Relaxed structures from a DFT study of atomic I adsorbed on Al/Ni-terminated NiAl(110)

They can include metastable forms and reference structures, such as a clean host or a free molecule. Learned potentials proposed many of the starting structures, and made any amorphous part.

A slab (Al32INi32), relaxed in rev-vdW-DF2 with the first 32 atoms held:
65
Lattice="9.9787 0 0 -3.3262 9.408 0 0 0 22.5" pbc="T T F"
Ni 0 0 6
Al 2.495 0 6
Ni 4.989 0 6
Al 7.484 0 6
Al -0.832 2.352 6
Ni 1.663 2.352 6
Al 4.158 2.352 6
Ni 6.652 2.352 6
Ni -1.663 4.704 6
Al 0.832 4.704 6
Ni 3.326 4.704 6
Al 5.821 4.704 6
Al -2.495 7.056 6
Ni 0 7.056 6
Al 2.495 7.056 6
Ni 4.989 7.056 6
Al 0.832 1.176 8.037
Ni 3.326 1.176 8.037
Al 5.821 1.176 8.037
Ni 8.316 1.176 8.037
Ni 0 3.528 8.037
Al 2.495 3.528 8.037
Ni 4.989 3.528 8.037
Al 7.484 3.528 8.037
Al -0.832 5.88 8.037
Ni 1.663 5.88 8.037
Al 4.158 5.88 8.037
Ni 6.653 5.88 8.037
Ni -1.663 8.232 8.037
Al 0.832 8.232 8.037
Ni 3.326 8.232 8.037
Al 5.821 8.232 8.037
Al 2.494 0 10.044
Ni 1.672 2.355 10.027
Al 4.155 2.354 10.046
Ni -1.663 4.713 10.027
Ni 3.326 4.695 10.027
Al 5.821 4.704 10.044
Al -2.492 7.054 10.046
Ni -0.009 7.053 10.027
Al 7.484 0 10.062
Ni 9.966 0.008 10.056
Ni 6.664 2.343 10.056
Al -0.828 2.357 10.072
Al 0.832 4.704 10.053
Al 2.491 7.051 10.072
Ni 4.977 7.066 10.056
Ni 1.676 9.4 10.056
Ni 3.315 1.173 11.973
Ni 8.331 1.197 12.012
Ni 4.988 3.54 11.973
Ni 0.018 3.553 11.987
Ni 1.645 5.855 11.987
Ni 6.653 5.869 11.973
Ni -1.653 8.235 11.973
Ni 3.312 8.21 12.013
Al 0.851 1.191 12.144
Al 5.758 1.221 12.112
Al 7.492 3.552 12.143
Al 4.15 5.856 12.144
Al 0.811 8.217 12.143
Al 5.883 8.188 12.111
Al 2.498 3.526 12.175
Al -0.835 5.883 12.175
I 7.474 0.008 14.258

A slab (Al32INi32), relaxed in rev-vdW-DF2 with the first 32 atoms held:
65
Lattice="9.9787 0 0 -3.3262 9.408 0 0 0 22.5" pbc="T T F"
Ni 0 0 6
Al 2.495 0 6
Ni 4.989 0 6
Al 7.484 0 6
Al -0.832 2.352 6
Ni 1.663 2.352 6
Al 4.158 2.352 6
Ni 6.652 2.352 6
Ni -1.663 4.704 6
Al 0.832 4.704 6
Ni 3.326 4.704 6
Al 5.821 4.704 6
Al -2.495 7.056 6
Ni 0 7.056 6
Al 2.495 7.056 6
Ni 4.989 7.056 6
Al 0.832 1.176 8.037
Ni 3.326 1.176 8.037
Al 5.821 1.176 8.037
Ni 8.316 1.176 8.037
Ni 0 3.528 8.037
Al 2.495 3.528 8.037
Ni 4.989 3.528 8.037
Al 7.484 3.528 8.037
Al -0.832 5.88 8.037
Ni 1.663 5.88 8.037
Al 4.158 5.88 8.037
Ni 6.653 5.88 8.037
Ni -1.663 8.232 8.037
Al 0.832 8.232 8.037
Ni 3.326 8.232 8.037
Al 5.821 8.232 8.037
Ni 4.986 0.011 10.021
Al 7.475 -0.001 10.046
Al -0.835 2.36 10.047
Ni 1.674 2.368 10.033
Al 4.161 2.366 10.041
Ni 6.644 2.357 10.027
Al 0.825 4.716 10.05
Ni 3.316 4.712 10.032
Al 5.81 4.696 10.042
Ni 8.304 4.703 10.021
Ni 4.977 7.04 10.031
Al 2.481 0.003 10.077
Ni 9.972 0.005 10.092
Ni -0.023 7.073 10.067
Al 2.481 7.059 10.05
Al 7.476 7.067 10.077
Ni 8.304 1.182 11.948
Ni 3.357 1.231 11.955
Ni -0.002 3.541 11.974
Ni 4.986 3.531 11.981
Ni 6.611 5.834 11.957
Ni 1.654 5.886 11.982
Ni -1.643 8.216 12.045
Ni 3.315 8.23 11.975
Al 0.827 1.229 12.149
Al -0.84 5.853 12.138
Al 0.855 8.249 12.136
Al 5.772 8.217 12.146
Al 5.826 1.179 12.169
Al 2.491 3.548 12.179
Al 7.483 3.522 12.168
Al 4.139 5.878 12.18
I -2.502 8.856 14.465
